Relaxed structures: Fm-3m Fe3Si(111) on P-3m1 La2O2Se(0001)

1 cell of Fe3Si(111) on 1 of La2O2Se(0001), with [1-10] along [11-20]; the film is strained by +2.7% and +2.7% in the plane and −3.0% along its normal. The learned potential PET-MAD placed the film on the substrate, for up to three pairs of terminations. DFT then relaxed up to 6 Å on each side of the interface, with the rest of the substrate held and the rest of the film rigid, and the same atoms of each slab alone.

The interface (12 Fe, 6 La, 6 O, 3 Se and 4 Si atoms), relaxed in r2SCAN+rVV10:
31
Lattice="4.074 0 0 -2.037 3.5282 0 0 0 46.08" pbc="T T F"
O -0.002 2.351 6.554
La 2.034 1.176 7.098
Se -0.001 0.003 9.178
La 0 2.352 11.252
O 2.037 1.176 11.882
O 0 2.352 13.652
La 2.037 1.176 14.282
Se 0 0 16.343
La 0 2.352 18.404
O 2.037 1.176 19.035
O 0 2.352 20.805
La 2.037 1.176 21.431
Se 0.001 0 23.473
La 0.002 2.352 25.526
O 2.04 1.175 25.972
Fe 2.038 1.18 27.841
Fe 0.003 0.002 28.633
Fe 0.004 2.354 29.151
Si 2.038 1.18 30.187
Fe 0.002 0.006 30.957
Fe 0.005 2.356 31.724
Fe 2.045 1.18 32.515
Si 0.008 0.005 33.35
Fe 0.008 2.357 34.135
Fe 2.045 1.181 34.921
Fe 0.008 0.005 35.706
Si 0.008 2.357 36.491
Fe 2.045 1.181 37.276
Fe 0.008 0.005 38.062
Fe 0.008 2.357 38.847
Si 2.045 1.181 39.632

The slab of P-3m1 La2O2Se(0001) alone (6 La, 6 O and 3 Se atoms), relaxed in r2SCAN+rVV10:
15
Lattice="4.074 0 0 -2.037 3.5282 0 0 0 33.6" pbc="T T F"
O -0.002 2.351 7.013
La 2.034 1.176 7.558
Se -0.001 0.003 9.638
La 0 2.352 11.711
O 2.037 1.176 12.342
O 0 2.352 14.112
La 2.037 1.176 14.742
Se 0 0 16.803
La 0 2.352 18.864
O 2.037 1.176 19.494
O 0 2.352 21.264
La 2.037 1.176 21.898
Se 4.073 0 23.957
La -0.002 2.353 26.016
O 2.037 1.175 26.572

The strained slab of Fm-3m Fe3Si(111) alone (12 Fe and 4 Si atoms), relaxed in r2SCAN+rVV10:
16
Lattice="4.074 0 0 -2.037 3.5282 0 0 0 25.6" pbc="T T F"
Fe 2.03 1.185 6.842
Fe 0.004 0.003 7.69
Fe 0.007 2.353 8.213
Si 2.04 1.18 9.26
Fe 0.001 0.005 10.015
Fe 0.004 2.355 10.781
Fe 2.043 1.179 11.578
Si 0.004 0.004 12.407
Fe 0.004 2.356 13.193
Fe 2.041 1.18 13.978
Fe 0.004 0.004 14.763
Si 0.004 2.356 15.548
Fe 2.041 1.18 16.334
Fe 0.004 0.004 17.119
Fe 0.004 2.356 17.904
Si 2.041 1.18 18.689

The interface (12 Fe, 6 La, 6 O, 3 Se and 4 Si atoms), relaxed in r2SCAN+rVV10:
31
Lattice="4.074 0 0 -2.037 3.5282 0 0 0 48" pbc="T T F"
O -0.002 2.351 7.421
La 2.034 1.176 7.965
Se -0.001 0.003 10.046
La 0 2.352 12.119
O 2.037 1.176 12.749
O 0 2.352 14.519
La 2.037 1.176 15.15
Se 0 0 17.211
La 0 2.352 19.272
O 2.037 1.176 19.902
O 0 2.352 21.672
La 2.037 1.177 22.301
Se -0.001 0.002 24.353
La -0.002 2.356 26.403
O 2.035 1.18 26.932
Fe 2.033 1.184 28.839
Fe -0.004 2.361 29.635
Si -0.003 0.009 30.339
Fe 2.035 1.186 31.171
Fe -0.002 2.363 32.019
Fe -0.001 0.01 32.765
Si 2.036 1.187 33.558
Fe 0.002 2.361 34.405
Fe 0.002 0.009 35.191
Fe 2.039 1.185 35.976
Si 0.002 2.361 36.761
Fe 0.002 0.009 37.546
Fe 2.039 1.185 38.331
Fe 0.002 2.361 39.117
Si 0.002 0.009 39.902
Fe 2.039 1.185 40.687

The strained slab of Fm-3m Fe3Si(111) alone (12 Fe and 4 Si atoms), relaxed in r2SCAN+rVV10:
16
Lattice="4.074 0 0 -2.037 3.5282 0 0 0 25.6" pbc="T T F"
Fe 2.035 1.19 6.929
Fe -0.002 2.366 7.669
Si -0.001 0.014 8.305
Fe 2.037 1.19 9.2
Fe 0 2.365 10.034
Fe 0.001 0.013 10.756
Si 2.039 1.188 11.585
Fe 0.004 2.363 12.407
Fe 0.004 0.011 13.193
Fe 2.041 1.187 13.978
Si 0.004 2.363 14.763
Fe 0.004 0.011 15.548
Fe 2.041 1.187 16.334
Fe 0.004 2.363 17.119
Si 0.004 0.011 17.904
Fe 2.041 1.187 18.689

The interface (12 Fe, 6 La, 6 O, 3 Se and 4 Si atoms), relaxed in r2SCAN+rVV10:
31
Lattice="4.074 0 0 -2.037 3.5282 0 0 0 46.08" pbc="T T F"
O -0.002 2.351 6.589
La 2.034 1.176 7.133
Se -0.001 0.003 9.214
La 0 2.352 11.287
O 2.037 1.176 11.917
O 0 2.352 13.687
La 2.037 1.176 14.318
Se 0 0 16.379
La 0 2.352 18.44
O 2.037 1.176 19.07
O 0 2.352 20.84
La 2.038 1.176 21.472
Se -2.034 3.527 23.535
La 0.006 2.35 25.607
O 2.044 1.174 26.052
Si 2.048 1.171 27.807
Fe -2.028 3.525 28.503
Fe 0.007 2.35 29.012
Fe 2.04 1.177 30.091
Si 4.07 0.006 30.827
Fe -0.006 2.359 31.548
Fe 2.031 1.183 32.428
Fe 4.069 0.007 33.222
Si -0.005 2.359 34.007
Fe 2.032 1.183 34.792
Fe 4.069 0.007 35.578
Fe -0.005 2.359 36.363
Si 2.032 1.183 37.148
Fe 4.069 0.007 37.933
Fe -0.005 2.359 38.718
Fe 2.032 1.183 39.504

The strained slab of Fm-3m Fe3Si(111) alone (12 Fe and 4 Si atoms), relaxed in r2SCAN+rVV10:
16
Lattice="4.074 0 0 -2.037 3.5282 0 0 0 25.6" pbc="T T F"
Si 2.052 1.173 7.029
Fe -2.022 3.525 7.442
Fe 0.014 2.35 8.324
Fe 2.047 1.176 9.289
Si 0.007 0.001 9.963
Fe 0.006 2.353 10.769
Fe 2.042 1.177 11.629
Fe 0.007 0 12.407
Si 0.007 2.352 13.193
Fe 2.044 1.176 13.978
Fe 0.007 0 14.763
Fe 0.007 2.352 15.548
Si 2.044 1.176 16.334
Fe 0.007 0 17.119
Fe 0.007 2.352 17.904
Fe 2.044 1.176 18.689
